Relaxed point defects in SrTi2O5 (Cmcm)

Each is one defect in a periodic cell, named by the atoms that it adds and removes. Nearby atoms may have rearranged, and its site needn't be the most stable one. Unless it was free, the lattice is the bulk crystal's, which may come from another functional.

K in place of one Sr atom (KO50Sr9Ti20, charge +1), loosely relaxed in r2SCAN:
80
Lattice="0 0 -10.0269 0 10.0517 0 9.6823 5.0259 0" pbc="T T T"
O 0.027 8.325 -9.761
O 3.862 8.343 -9.781
O 5.835 3.318 -9.689
O 7.734 8.337 -9.683
Ti 1.932 8.715 -9.717
O 1.937 3.294 -9.626
Ti 3.919 3.667 -9.448
Ti 5.811 8.666 -9.434
Ti 9.652 8.674 -9.42
Ti 7.768 13.709 -9.385
O 1.997 10.47 -9.028
O 7.714 5.443 -8.914
O 3.888 5.502 -8.91
O 5.829 10.495 -8.927
O 9.659 10.535 -8.917
Sr 3.915 10.886 -7.57
K 0.061 0.734 -7.453
O 3.882 3.259 -7.517
Sr 1.928 5.689 -7.538
Sr 5.812 5.81 -7.498
O 1.967 8.197 -7.493
O 5.719 8.248 -7.53
O 9.671 8.351 -7.519
Sr 7.743 10.727 -7.478
O 7.797 13.187 -7.515
O 2.119 9.477 -6.784
O 7.705 5.396 -6.099
O 0.018 5.47 -6.085
O 3.857 5.464 -6.095
O 5.761 10.447 -6.113
Ti 3.905 3.629 -5.612
Ti 5.803 8.644 -5.585
Ti 9.64 8.637 -5.632
Ti 7.731 13.68 -5.626
O 5.817 3.241 -5.382
O 1.924 3.29 -5.361
O 7.723 8.277 -5.41
Ti 1.916 8.417 -5.289
O 0.001 8.241 -5.201
O 3.887 8.227 -5.142
O 3.813 11.766 -4.779
O 0.031 1.732 -4.677
O 5.849 6.723 -4.675
O 7.699 11.741 -4.661
O 1.942 6.65 -4.512
Ti 3.982 6.363 -4.384
Ti 7.768 6.384 -4.408
Ti 5.789 11.435 -4.418
Ti 9.563 11.374 -4.384
Ti 1.931 1.696 -4.204
O 1.933 9.84 -4.102
O 3.933 4.527 -3.893
O 7.724 4.572 -3.896
O 5.864 9.61 -3.905
O 9.618 9.559 -3.895
Sr 3.909 9.282 -2.581
Sr 9.656 14.299 -2.575
O 1.978 2.105 -2.473
Sr 1.937 4.693 -2.501
O 3.912 6.812 -2.484
O 7.744 6.822 -2.515
O 9.671 11.839 -2.492
O 5.727 11.874 -2.53
Sr 5.827 4.276 -2.429
Sr 7.747 9.254 -2.429
O 1.932 9.708 -1.253
O 0.012 4.602 -1.073
O 3.868 4.607 -1.076
O 7.81 4.606 -1.102
O 5.776 9.649 -1.113
Ti 7.777 6.395 -0.573
Ti 3.919 6.455 -0.553
Ti 5.808 11.456 -0.595
Ti 9.63 11.464 -0.56
Ti 1.936 1.53 -0.493
O 0.007 1.786 -0.353
O 1.946 6.792 -0.386
O 7.729 11.808 -0.375
O 5.831 6.787 -0.328
O 3.89 11.851 -0.296

K in place of one Sr atom (KO50Sr9Ti20, charge +3), loosely relaxed in r2SCAN:
80
Lattice="0 0 -10.0269 0 10.0517 0 9.6823 5.0259 0" pbc="T T T"
O 1.945 3.279 -9.899
O 5.791 3.26 -9.684
Ti 3.863 3.654 -9.68
Ti 0.021 3.643 -9.65
O 0.019 8.189 -9.604
O 3.851 8.201 -9.621
O 7.768 8.307 -9.64
Ti 1.921 8.588 -9.572
Ti 5.803 8.621 -9.431
Ti 7.745 13.669 -9.387
O 2.038 10.382 -8.973
O 0.003 5.344 -8.924
O 3.87 5.345 -8.933
O 7.717 5.399 -8.91
O 5.684 10.459 -8.901
Sr 5.8 5.824 -7.551
Sr 7.709 10.754 -7.588
Sr 1.936 5.677 -7.516
O 5.749 8.252 -7.505
O 7.757 13.186 -7.503
K 0.104 0.502 -7.376
O 3.209 3.111 -7.386
O 0.799 3.244 -7.367
O 1.99 8.277 -7.374
O 1.957 2.364 -7.284
Sr 3.799 10.462 -7.34
O 3.909 5.409 -6.065
O 7.653 5.411 -6.105
O 9.617 10.441 -6.075
O 5.835 10.457 -6.107
Ti 7.696 13.677 -5.651
Ti 1.914 8.288 -5.566
Ti 5.883 8.634 -5.597
O 7.792 8.268 -5.46
O 5.773 3.242 -5.414
Ti 3.91 3.694 -5.362
Ti 9.664 8.72 -5.386
O 3.902 8.241 -5.278
O 9.652 13.232 -5.269
O 1.942 3.466 -4.927
O 0.016 1.737 -4.661
O 3.837 11.763 -4.737
O 1.939 6.658 -4.618
O 5.861 6.788 -4.627
O 7.687 11.792 -4.609
O 1.938 9.859 -4.548
Ti 7.772 6.359 -4.422
Ti 4.01 6.466 -4.359
Ti 5.791 11.412 -4.417
Ti 9.521 11.468 -4.363
Ti 1.923 1.662 -4.258
O 7.756 4.559 -3.918
O 5.838 9.585 -3.917
O 4.035 4.62 -3.783
O 9.54 9.626 -3.794
Sr 0.086 9.391 -2.689
Sr 3.811 9.442 -2.667
O 1.949 1.794 -2.489
Sr 1.939 4.53 -2.521
O 7.765 6.758 -2.489
O 3.869 6.93 -2.477
O 5.739 11.796 -2.512
O 9.674 11.92 -2.469
Sr 5.964 4.188 -2.4
Sr 7.628 9.2 -2.399
O 3.929 4.607 -1.186
O 1.923 9.538 -1.16
O 9.646 9.606 -1.167
O 7.936 4.524 -1.085
O 5.68 9.567 -1.081
Ti 7.82 6.333 -0.566
Ti 3.925 6.475 -0.581
Ti 5.756 11.394 -0.562
Ti 9.627 11.487 -0.574
Ti 1.95 1.356 -0.483
O 3.857 11.782 -0.4
O 0.021 1.699 -0.332
O 1.936 6.706 -0.348
O 5.827 6.745 -0.311
O 7.717 11.725 -0.303

K in place of one Sr atom (KO50Sr9Ti20, atomic moments summing to 0.9 μB), loosely relaxed in r2SCAN:
80
Lattice="0 0 -10.0269 0 10.0517 0 9.6823 5.0259 0" pbc="T T T"
O 1.953 3.278 -9.686
O 5.826 3.274 -9.721
O 3.869 8.307 -9.708
O 7.75 8.309 -9.673
O 9.671 13.322 -9.706
Ti 3.891 3.634 -9.45
Ti 5.788 8.649 -9.455
Ti 7.761 13.674 -9.501
Ti 0.027 3.609 -9.433
Ti 1.923 8.671 -9.422
O 7.669 5.412 -8.933
O 0.011 5.468 -8.938
O 3.906 5.46 -8.926
O 1.992 10.461 -8.943
O 5.807 10.477 -8.93
O 3.907 3.225 -7.526
O 0.001 3.303 -7.525
Sr 1.944 5.727 -7.535
K 9.664 5.726 -7.48
Sr 5.805 5.771 -7.472
O 1.942 8.185 -7.527
O 5.816 8.227 -7.524
Sr 7.755 10.609 -7.536
Sr 3.883 10.834 -7.54
O 7.736 13.151 -7.516
O 0.018 5.466 -6.111
O 3.873 5.452 -6.11
O 2.018 10.461 -6.103
O 5.796 10.478 -6.122
O 7.683 5.327 -5.956
Ti 7.77 13.486 -5.699
Ti 0.047 3.614 -5.625
Ti 3.888 3.626 -5.6
Ti 1.935 8.669 -5.64
Ti 5.767 8.658 -5.605
O 1.955 3.278 -5.374
O 3.864 8.302 -5.357
O 7.751 8.307 -5.368
O 5.807 3.243 -5.332
O 0.007 8.273 -5.331
O 1.952 6.761 -4.654
O 5.802 6.806 -4.679
O 3.874 11.799 -4.658
O 7.749 11.776 -4.673
O 0.015 1.773 -4.649
Ti 1.933 1.378 -4.425
Ti 0.048 6.397 -4.425
Ti 3.87 6.427 -4.415
Ti 5.778 11.438 -4.423
Ti 7.751 6.606 -4.338
O 7.737 4.697 -3.999
O 0.02 4.577 -3.913
O 3.88 4.597 -3.906
O 1.927 9.615 -3.905
O 5.805 9.613 -3.907
Sr 0.001 9.281 -2.557
O 1.968 1.811 -2.505
Sr 1.944 4.261 -2.501
Sr 5.809 4.284 -2.532
O 3.884 6.856 -2.508
O 7.731 6.938 -2.518
Sr 3.865 9.321 -2.499
Sr 7.756 9.464 -2.486
O 5.824 11.873 -2.511
O 9.669 11.855 -2.51
O 7.767 4.621 -1.151
O 0.023 4.585 -1.099
O 3.891 4.602 -1.113
O 1.896 9.613 -1.125
O 5.801 9.619 -1.108
Ti 1.926 1.376 -0.589
Ti 0.023 6.414 -0.582
Ti 3.874 6.43 -0.593
Ti 5.803 11.451 -0.585
Ti 7.75 6.433 -0.524
O 5.819 6.787 -0.352
O 9.677 6.777 -0.357
O 7.747 11.78 -0.367
O 1.949 6.765 -0.346
O 3.879 11.804 -0.34

K in place of one Sr atom (KO50Sr9Ti20, charge +2, atomic moments summing to 0.9 μB), loosely relaxed in r2SCAN:
80
Lattice="0 0 -10.0269 0 10.0517 0 9.6823 5.0259 0" pbc="T T T"
Ti 1.943 8.707 -9.886
O 0.034 8.345 -9.832
O 3.851 8.346 -9.824
O 5.844 3.347 -9.655
O 7.722 8.362 -9.657
O 1.938 3.308 -9.604
Ti 3.947 3.67 -9.471
Ti 5.795 8.683 -9.418
Ti 9.63 8.672 -9.439
Ti 7.789 13.733 -9.383
O 2.003 10.42 -9.037
O 0.014 5.52 -8.931
O 3.851 5.516 -8.923
O 7.801 5.466 -8.883
O 5.762 10.511 -8.897
O 1.808 7.898 -7.88
O 0.014 3.322 -7.507
O 3.847 3.259 -7.501
Sr 1.926 5.263 -7.515
Sr 5.805 5.815 -7.538
O 5.69 8.25 -7.522
Sr 3.857 10.844 -7.504
Sr 7.755 10.77 -7.517
O 7.824 13.21 -7.517
K 0.17 0.688 -7.346
O 2.18 8.823 -7.01
O 7.709 5.424 -6.109
O 0.02 5.495 -6.072
O 3.856 5.5 -6.083
O 5.77 10.47 -6.123
Ti 3.938 3.649 -5.603
Ti 5.824 8.677 -5.601
Ti 9.607 8.658 -5.62
Ti 7.729 13.708 -5.649
O 5.817 3.271 -5.387
O 7.719 8.301 -5.414
O 1.924 3.342 -5.344
O 0.034 8.264 -5.235
O 3.869 8.274 -5.15
Ti 1.922 8.356 -5.112
O 3.81 11.784 -4.798
O 0.033 1.76 -4.681
O 5.862 6.754 -4.685
O 7.685 11.776 -4.687
Ti 4.042 6.368 -4.367
Ti 7.774 6.39 -4.402
O 1.939 6.694 -4.355
Ti 5.787 11.448 -4.409
Ti 9.504 11.381 -4.369
Ti 1.927 1.762 -4.187
O 1.928 9.887 -4.121
O 3.943 4.553 -3.884
O 7.73 4.578 -3.911
O 5.873 9.629 -3.911
O 9.598 9.579 -3.884
Sr 3.948 9.326 -2.573
O 1.979 2.171 -2.468
Sr 1.936 4.717 -2.494
O 4.017 6.838 -2.485
O 7.761 6.804 -2.509
O 5.716 11.868 -2.527
O 9.561 11.862 -2.495
Sr 9.627 14.336 -2.546
Sr 5.833 4.261 -2.439
Sr 7.734 9.231 -2.422
O 1.944 9.793 -1.337
O 3.883 4.605 -1.089
O 7.772 4.618 -1.084
O 9.68 9.628 -1.081
O 5.794 9.659 -1.091
Ti 3.924 6.452 -0.564
O 1.944 6.816 -0.556
Ti 5.81 11.456 -0.566
Ti 9.622 11.466 -0.568
Ti 1.938 1.551 -0.477
Ti 7.773 6.401 -0.537
O 0.012 1.811 -0.355
O 5.841 6.788 -0.266
O 7.714 11.809 -0.318
O 3.886 11.876 -0.293

K in place of one Sr atom (KO100Sr19Ti40, charge -1), relaxed in r2SCAN:
160
Lattice="7.7458 0 10.0269 -7.7458 -10.0517 0 3.8729 -10.0517 -10.0269" pbc="T T T"
O -0.005 -14.647 -8.921
O 0.008 -16.889 -7.519
O -3.874 -16.807 -7.517
Sr -1.946 -14.356 -7.518
Sr 1.933 -14.359 -7.516
O 1.917 -11.905 -7.52
K 3.874 -9.358 -7.517
O -3.872 -14.639 -6.109
O -0.007 -14.648 -6.114
O 1.857 -9.638 -6.087
O 5.89 -9.638 -6.089
Ti -3.872 -16.486 -5.624
Ti -0.004 -16.473 -5.595
Ti -1.926 -11.453 -5.597
Ti 1.949 -11.434 -5.613
Ti 5.805 -11.434 -5.611
O -1.939 -16.825 -5.344
O 1.937 -16.82 -5.347
O 0.003 -11.797 -5.323
O 3.875 -11.811 -5.34
O 1.938 -6.776 -5.342
O 0.004 -18.346 -4.673
O -1.936 -13.331 -4.671
O 1.937 -13.345 -4.68
O -0.006 -8.295 -4.662
O 3.873 -8.305 -4.644
Ti -3.872 -13.686 -4.422
Ti 0.007 -13.674 -4.418
Ti 3.872 -13.682 -4.422
Ti 1.944 -8.67 -4.423
Ti 5.797 -8.669 -4.427
O -3.873 -15.504 -3.908
O 0.003 -15.5 -3.901
O 3.873 -15.511 -3.905
O -1.939 -10.473 -3.899
O 1.956 -10.487 -3.888
O 5.796 -10.485 -3.89
O 1.93 -18.279 -2.515
Sr -1.938 -15.818 -2.51
Sr 1.938 -15.82 -2.502
O 3.873 -13.256 -2.51
O -3.87 -13.246 -2.499
O -0.001 -13.24 -2.502
Sr -3.879 -10.787 -2.501
Sr 0.003 -10.779 -2.508
Sr 3.875 -10.8 -2.484
Sr 7.748 -10.781 -2.506
O -1.935 -8.215 -2.503
O 1.92 -8.225 -2.491
O 5.821 -8.225 -2.498
Sr 1.94 -5.766 -2.506
O -0.002 -15.5 -1.108
O 3.873 -15.51 -1.103
O -5.828 -10.485 -1.12
O -1.937 -10.474 -1.108
O 1.932 -10.48 -1.1
O 5.817 -10.478 -1.102
O 9.698 -10.486 -1.118
O 0.004 -5.456 -1.104
O 3.875 -5.454 -1.106
Ti 1.945 -18.726 -0.579
Ti -3.879 -13.678 -0.589
Ti -0.001 -13.677 -0.589
Ti 3.873 -13.689 -0.588
Ti 7.75 -13.673 -0.592
Ti -5.818 -8.675 -0.584
Ti -1.945 -8.651 -0.589
Ti 1.933 -8.656 -0.589
Ti 5.816 -8.652 -0.594
Ti 0.001 -3.628 -0.584
O 3.875 -18.356 -0.365
O -1.933 -13.337 -0.325
O 1.936 -13.331 -0.334
O 5.81 -13.331 -0.339
O -3.867 -8.292 -0.344
O -0.003 -8.312 -0.318
O 3.873 -8.312 -0.328
O 7.743 -8.295 -0.341
O -1.936 -3.293 -0.333
O 1.938 -3.293 -0.327
O 1.938 -16.827 0.335
O 5.809 -16.825 0.339
O -3.873 -11.801 0.315
O -0.002 -11.794 0.333
O 3.876 -11.794 0.327
O 7.748 -11.803 0.319
O -1.936 -6.765 0.334
O 1.937 -6.772 0.336
O 5.81 -6.77 0.335
O 0.001 -1.759 0.327
Ti 3.879 -16.489 0.607
Ti -1.945 -11.453 0.588
Ti 1.941 -11.455 0.594
Ti 5.822 -11.452 0.591
Ti 9.694 -11.439 0.608
Ti -3.876 -6.418 0.585
Ti 0.003 -6.426 0.591
Ti 3.877 -6.427 0.589
Ti 7.753 -6.425 0.584
Ti 1.932 -1.384 0.612
O 0.006 -14.653 1.107
O 3.877 -14.642 1.097
O -5.725 -9.637 1.081
O -1.941 -9.63 1.107
O 1.937 -9.634 1.113
O 5.815 -9.631 1.11
O 9.605 -9.639 1.081
O -0.001 -4.605 1.112
O 3.877 -4.606 1.109
Sr 1.952 -14.363 2.505
O -1.945 -11.888 2.505
O 1.937 -11.896 2.508
O 5.821 -11.888 2.511
Sr -3.86 -9.285 2.511
Sr 0.002 -9.323 2.506
Sr 3.876 -9.327 2.509
Sr 7.737 -9.29 2.511
O 0 -6.864 2.508
O 3.876 -6.865 2.507
O 7.743 -6.842 2.508
Sr 1.94 -4.302 2.509
Sr 5.813 -4.298 2.508
O 1.956 -1.851 2.505
O -1.937 -9.632 3.905
O 1.937 -9.633 3.903
O 5.815 -9.63 3.911
O 0 -4.608 3.906
O 3.878 -4.606 3.905
O 7.755 -4.601 3.909
Ti -1.945 -11.453 4.422
Ti 1.941 -11.453 4.423
Ti 0.001 -6.429 4.426
Ti 3.877 -6.426 4.424
Ti 7.754 -6.423 4.431
O -0.002 -11.796 4.684
O 3.876 -11.793 4.688
O 1.939 -6.77 4.679
O 5.812 -6.766 4.683
O 3.873 -1.753 4.696
O 0 -8.312 5.341
O 3.876 -8.31 5.335
O 1.939 -3.295 5.344
O 5.814 -3.288 5.341
O 1.934 -13.328 5.355
Ti -1.946 -8.652 5.611
Ti 1.937 -8.652 5.607
Ti 5.812 -8.651 5.609
Ti 3.866 -3.628 5.603
Ti 7.747 -3.627 5.607
O -1.943 -10.48 6.116
O 1.938 -10.478 6.117
O 3.872 -5.454 6.121
O 7.747 -5.45 6.126
Sr -0.002 -10.794 7.503
O 1.953 -8.223 7.507
Sr 1.934 -5.766 7.521
Sr 5.809 -5.752 7.525
O 3.88 -3.192 7.517
O 7.743 -3.2 7.522
O 3.871 -5.448 8.919

K in place of one Sr atom (KO50Sr9Ti20, charge +3), loosely relaxed in HSE06:
80
Lattice="0 0 -10.0269 0 10.0517 0 9.6823 5.0259 0" pbc="T T T"
O 1.943 3.269 -9.925
O 5.787 3.254 -9.711
Ti 0.018 3.654 -9.672
Ti 3.866 3.666 -9.699
O 7.772 8.293 -9.664
O 0.019 8.188 -9.617
O 3.853 8.204 -9.635
Ti 1.924 8.593 -9.59
Ti 5.812 8.63 -9.429
Ti 7.741 13.675 -9.386
O 2.032 10.375 -8.979
O 0.001 5.336 -8.935
O 3.87 5.339 -8.945
O 7.713 5.39 -8.918
O 5.699 10.455 -8.905
Sr 5.794 5.826 -7.552
Sr 7.711 10.766 -7.579
Sr 1.938 5.674 -7.516
O 5.76 8.256 -7.511
O 7.74 13.196 -7.505
K 0.095 0.527 -7.37
O 3.181 3.123 -7.378
O 0.834 3.236 -7.36
Sr 3.813 10.503 -7.355
O 1.965 2.381 -7.278
O 1.993 8.28 -7.349
O 3.914 5.402 -6.058
O 7.644 5.401 -6.096
O 9.62 10.432 -6.067
O 5.829 10.453 -6.1
Ti 7.686 13.682 -5.652
Ti 1.917 8.288 -5.56
Ti 5.889 8.64 -5.602
O 7.791 8.265 -5.458
O 5.774 3.236 -5.394
Ti 9.662 8.723 -5.371
Ti 3.912 3.704 -5.345
O 3.911 8.226 -5.263
O 9.644 13.217 -5.266
O 1.942 3.456 -4.908
O 0.01 1.745 -4.657
O 3.839 11.773 -4.729
O 1.943 6.668 -4.615
O 5.867 6.795 -4.626
O 1.938 9.861 -4.553
O 7.684 11.793 -4.611
Ti 7.771 6.348 -4.413
Ti 4.02 6.468 -4.361
Ti 5.79 11.407 -4.408
Ti 9.51 11.471 -4.366
Ti 1.923 1.657 -4.247
O 7.761 4.563 -3.918
O 5.836 9.587 -3.924
O 4.033 4.624 -3.783
O 9.535 9.63 -3.799
Sr 0.074 9.38 -2.683
Sr 3.825 9.428 -2.662
O 1.947 1.773 -2.492
Sr 1.937 4.515 -2.53
O 7.759 6.753 -2.488
O 3.878 6.923 -2.478
O 5.744 11.785 -2.51
O 9.671 11.913 -2.469
Sr 5.966 4.17 -2.411
Sr 7.62 9.184 -2.405
O 3.927 4.613 -1.188
O 1.922 9.538 -1.157
O 9.644 9.612 -1.171
O 7.927 4.532 -1.082
O 5.686 9.57 -1.077
Ti 7.823 6.327 -0.571
Ti 3.929 6.485 -0.584
Ti 5.756 11.382 -0.559
Ti 9.616 11.493 -0.576
Ti 1.951 1.355 -0.47
O 3.858 11.776 -0.39
O 0.02 1.696 -0.335
O 1.937 6.717 -0.347
O 5.822 6.755 -0.296
O 7.721 11.737 -0.298

K in place of one Sr atom (KO50Sr9Ti20, charge +2, atomic moments summing to 0.8 μB), loosely relaxed in HSE06:
80
Lattice="0 0 -10.0269 0 10.0517 0 9.6823 5.0259 0" pbc="T T T"
Ti 1.936 8.705 -9.899
O 0.024 8.342 -9.845
O 3.852 8.342 -9.822
O 5.837 3.336 -9.667
O 7.725 8.357 -9.661
O 1.934 3.29 -9.601
Ti 3.952 3.669 -9.477
Ti 5.802 8.682 -9.417
Ti 9.626 8.674 -9.439
Ti 7.78 13.735 -9.393
O 2.007 10.41 -9.048
O 0.011 5.517 -8.94
O 3.858 5.507 -8.932
O 7.768 5.457 -8.907
O 5.772 10.505 -8.907
O 1.823 7.924 -7.867
O 0.019 3.346 -7.507
O 3.849 3.264 -7.5
Sr 1.931 5.263 -7.518
Sr 5.805 5.825 -7.536
O 5.705 8.259 -7.524
Sr 7.764 10.789 -7.517
Sr 3.874 10.86 -7.521
O 7.805 13.225 -7.523
K 0.136 0.704 -7.38
O 2.185 8.825 -6.996
O 7.695 5.417 -6.101
O 0.019 5.491 -6.066
O 3.862 5.491 -6.073
O 5.772 10.462 -6.117
Ti 7.724 13.715 -5.651
Ti 3.942 3.648 -5.6
Ti 5.832 8.678 -5.602
Ti 9.609 8.66 -5.623
O 5.818 3.263 -5.383
O 7.722 8.29 -5.424
O 1.923 3.335 -5.328
O 0.039 8.255 -5.25
O 3.875 8.263 -5.135
Ti 1.929 8.359 -5.092
O 3.815 11.797 -4.778
O 0.027 1.773 -4.677
O 5.867 6.76 -4.677
O 7.686 11.786 -4.685
Ti 4.055 6.367 -4.36
Ti 7.773 6.388 -4.394
Ti 5.794 11.444 -4.404
Ti 9.498 11.382 -4.368
O 1.943 6.71 -4.341
Ti 1.924 1.76 -4.178
O 1.929 9.884 -4.12
O 3.951 4.559 -3.887
O 7.734 4.584 -3.91
O 5.878 9.632 -3.915
O 9.587 9.592 -3.891
Sr 3.96 9.313 -2.566
O 1.966 2.154 -2.472
Sr 1.932 4.715 -2.499
O 4.022 6.828 -2.481
O 7.757 6.808 -2.515
O 5.737 11.861 -2.53
O 9.556 11.855 -2.497
Sr 9.612 14.323 -2.54
Sr 5.827 4.245 -2.445
Sr 7.744 9.225 -2.426
O 1.938 9.78 -1.333
O 3.885 4.609 -1.084
O 7.761 4.63 -1.089
O 9.675 9.631 -1.074
O 5.807 9.663 -1.085
Ti 3.926 6.45 -0.563
O 1.945 6.814 -0.552
Ti 5.816 11.45 -0.569
Ti 9.615 11.462 -0.569
Ti 1.932 1.543 -0.467
Ti 7.761 6.403 -0.544
O 0.003 1.814 -0.346
O 5.84 6.8 -0.268
O 7.712 11.816 -0.312
O 3.888 11.876 -0.298

K in place of one Sr atom (KO50Sr9Ti20, charge +1), loosely relaxed in HSE06:
80
Lattice="0 0 -10.0269 0 10.0517 0 9.6823 5.0259 0" pbc="T T T"
O 0.023 8.321 -9.763
O 3.862 8.333 -9.779
O 5.831 3.309 -9.7
O 7.734 8.333 -9.684
Ti 1.93 8.712 -9.733
O 1.937 3.279 -9.634
Ti 3.924 3.664 -9.452
Ti 5.814 8.669 -9.426
Ti 9.65 8.673 -9.417
Ti 7.761 13.716 -9.391
O 2.008 10.461 -9.04
O 7.705 5.437 -8.924
O 3.885 5.491 -8.914
O 5.824 10.491 -8.93
O 9.666 10.529 -8.921
Sr 3.92 10.879 -7.563
K 0.062 0.74 -7.452
O 3.877 3.253 -7.515
Sr 1.931 5.69 -7.53
Sr 5.809 5.818 -7.504
O 1.965 8.201 -7.507
O 5.74 8.25 -7.525
O 9.679 8.364 -7.515
Sr 7.749 10.755 -7.485
O 7.778 13.203 -7.52
O 2.133 9.448 -6.801
O 7.693 5.395 -6.093
O 0.014 5.47 -6.081
O 3.866 5.458 -6.09
O 5.768 10.445 -6.107
Ti 3.908 3.633 -5.611
Ti 9.638 8.647 -5.634
Ti 5.814 8.653 -5.581
Ti 7.726 13.692 -5.63
O 5.814 3.238 -5.374
O 7.727 8.271 -5.405
O 1.924 3.291 -5.343
Ti 1.916 8.425 -5.285
O 0.003 8.238 -5.207
O 3.893 8.222 -5.136
O 3.816 11.78 -4.768
O 0.025 1.748 -4.681
O 5.85 6.731 -4.673
O 7.702 11.752 -4.668
O 1.944 6.665 -4.52
Ti 3.985 6.365 -4.383
Ti 7.762 6.38 -4.402
Ti 5.798 11.437 -4.412
Ti 9.562 11.378 -4.384
Ti 1.924 1.7 -4.201
O 1.932 9.842 -4.121
O 3.932 4.537 -3.899
O 7.727 4.577 -3.897
O 5.865 9.619 -3.905
O 9.615 9.575 -3.901
Sr 3.917 9.276 -2.574
Sr 9.648 14.288 -2.57
O 1.964 2.087 -2.484
Sr 1.933 4.671 -2.497
O 3.915 6.808 -2.481
O 7.75 6.818 -2.514
O 9.662 11.836 -2.491
O 5.742 11.868 -2.531
Sr 5.821 4.26 -2.44
Sr 7.753 9.243 -2.433
O 1.929 9.703 -1.254
O 0.004 4.606 -1.063
O 3.874 4.609 -1.071
O 7.799 4.616 -1.103
O 5.786 9.65 -1.103
Ti 3.917 6.449 -0.552
Ti 7.771 6.393 -0.572
Ti 5.811 11.448 -0.597
Ti 9.626 11.461 -0.557
Ti 1.931 1.518 -0.486
O 1.946 6.794 -0.386
O 7.727 11.815 -0.365
O 0.003 1.793 -0.344
O 5.827 6.796 -0.316
O 3.889 11.853 -0.3

K in place of one Sr atom (KO50Sr9Ti20, atomic moments summing to 0.9 μB), loosely relaxed in HSE06:
80
Lattice="0 0 -10.0269 0 10.0517 0 9.6823 5.0259 0" pbc="T T T"
O 1.95 3.276 -9.69
O 5.82 3.269 -9.731
O 3.869 8.304 -9.717
O 7.748 8.296 -9.682
O 9.674 13.32 -9.714
Ti 5.793 8.658 -9.455
Ti 7.766 13.668 -9.516
Ti 0.035 3.614 -9.429
Ti 3.892 3.642 -9.444
Ti 1.936 8.679 -9.413
O 7.661 5.412 -8.945
O 0.016 5.467 -8.947
O 3.914 5.456 -8.93
O 2.008 10.454 -8.949
O 5.814 10.478 -8.939
O 3.902 3.234 -7.528
Sr 1.949 5.744 -7.539
K 9.665 5.739 -7.481
Sr 5.812 5.793 -7.461
O 1.945 8.195 -7.529
O 5.811 8.246 -7.525
O 9.679 8.345 -7.525
Sr 7.764 10.622 -7.538
Sr 3.892 10.852 -7.539
O 7.739 13.156 -7.508
O 3.875 5.449 -6.107
O 0.03 5.468 -6.105
O 2.029 10.454 -6.098
O 5.801 10.481 -6.114
O 7.686 5.322 -5.938
Ti 7.775 13.485 -5.709
Ti 0.057 3.622 -5.628
Ti 3.891 3.636 -5.602
Ti 1.941 8.682 -5.642
Ti 5.768 8.668 -5.601
O 1.956 3.273 -5.375
O 5.802 3.237 -5.334
O 0.01 8.267 -5.333
O 3.862 8.301 -5.349
O 7.75 8.311 -5.347
O 0.019 1.787 -4.653
O 1.958 6.769 -4.654
O 5.8 6.822 -4.687
O 3.873 11.809 -4.662
O 7.752 11.785 -4.688
Ti 1.926 1.375 -4.418
Ti 0.05 6.403 -4.426
Ti 3.864 6.425 -4.414
Ti 5.768 11.448 -4.422
Ti 7.748 6.61 -4.329
O 7.733 4.702 -4.01
O 0.021 4.589 -3.921
O 3.873 4.605 -3.911
O 1.918 9.628 -3.906
O 5.793 9.627 -3.912
Sr 9.675 14.298 -2.561
O 1.965 1.812 -2.505
Sr 1.937 4.255 -2.498
Sr 5.806 4.285 -2.536
O 3.888 6.848 -2.506
O 7.731 6.932 -2.529
Sr 3.858 9.303 -2.498
Sr 7.753 9.443 -2.49
O 5.822 11.876 -2.51
O 9.678 11.852 -2.508
O 0.014 4.593 -1.092
O 3.884 4.609 -1.107
O 7.765 4.622 -1.139
O 1.89 9.624 -1.121
O 5.798 9.63 -1.104
Ti 1.921 1.37 -0.596
Ti 0.022 6.415 -0.585
Ti 3.864 6.427 -0.597
Ti 5.789 11.454 -0.59
Ti 7.742 6.432 -0.503
O 7.75 11.805 -0.356
O 1.951 6.768 -0.341
O 5.818 6.799 -0.345
O 9.68 6.781 -0.345
O 3.88 11.809 -0.337
